Relaxed structures from a DFT study of the aqueous cleavage of the Nb-N bond of NbO(OH)2-NHNbO(OH)2 (a cluster model of the oxidised surface of a nitride of Nb) by acid hydrolysis with H3O⁺; 3 further explicit waters, hydrolysis

They can include metastable forms and fragments. Learned potentials proposed many of the starting structures.

The reactants' complex (14 H, 1 N, 2 Nb and 10 O atoms, charge +1, singlet), relaxed in B3LYP-D4 in a continuum of water:
27
pbc="F F F"
O 2.363 -0.204 2.863
Nb 1.408 0.279 1.512
O 2.645 0.223 0.022
O 0.887 2.132 1.389
N 0.239 -1.277 0.58
Nb -1.681 -0.863 -0.577
O -2.235 -2.493 -0.628
O -2.386 -0.202 1.133
O -2.903 -0.068 -1.859
O -0.404 0.161 2.84
O -0.253 -1.141 -2.242
O -0.819 1.403 -0.775
O 1.412 0.86 -2.299
H 3.501 -0.234 0.036
H 0.919 2.766 2.124
H -0.068 -1.937 1.305
H -3.06 -0.733 1.589
H -2.791 0.869 -2.086
H 0.862 -1.816 -0.031
H -1.25 0.085 2.311
H -0.412 -0.567 3.483
H 0.449 -0.433 -2.383
H 0.184 -2.005 -2.323
H -0.064 1.463 -1.402
H -0.519 1.893 0.016
H 2.031 0.674 -1.549
H 1.943 1.164 -3.05

The products' complex (14 H, 1 N, 2 Nb and 10 O atoms, charge +1, singlet), relaxed in B3LYP-D4 in a continuum of water:
27
pbc="F F F"
O 0.513 0.844 3.695
Nb 0.523 0.427 2.026
O 0.946 1.964 0.878
O 2.267 -0.395 1.573
N 0.003 -1.793 2.213
Nb 0.472 -0.902 -1.693
O 0.462 -1.227 -3.383
O 2.274 -0.952 -1.089
O -0.112 -2.5 -0.766
O -1.361 0.413 1.364
O -1.511 -0.182 -1.177
O 0.745 1.284 -1.679
O -1.705 2.185 -2.485
H 1.068 2.874 1.19
H 2.707 -1.057 2.128
H -0.895 -1.962 2.673
H 2.406 -0.764 -0.117
H -0.79 -3.099 -1.115
H 0.708 -2.34 2.714
H -1.779 0.649 -1.648
H -2.092 0.084 1.909
H -1.552 0.031 -0.186
H -1.959 2.221 -3.421
H 0.881 1.639 -0.749
H -0.023 1.787 -2.047
H -0.067 -2.184 1.261
H -2.127 2.954 -2.069
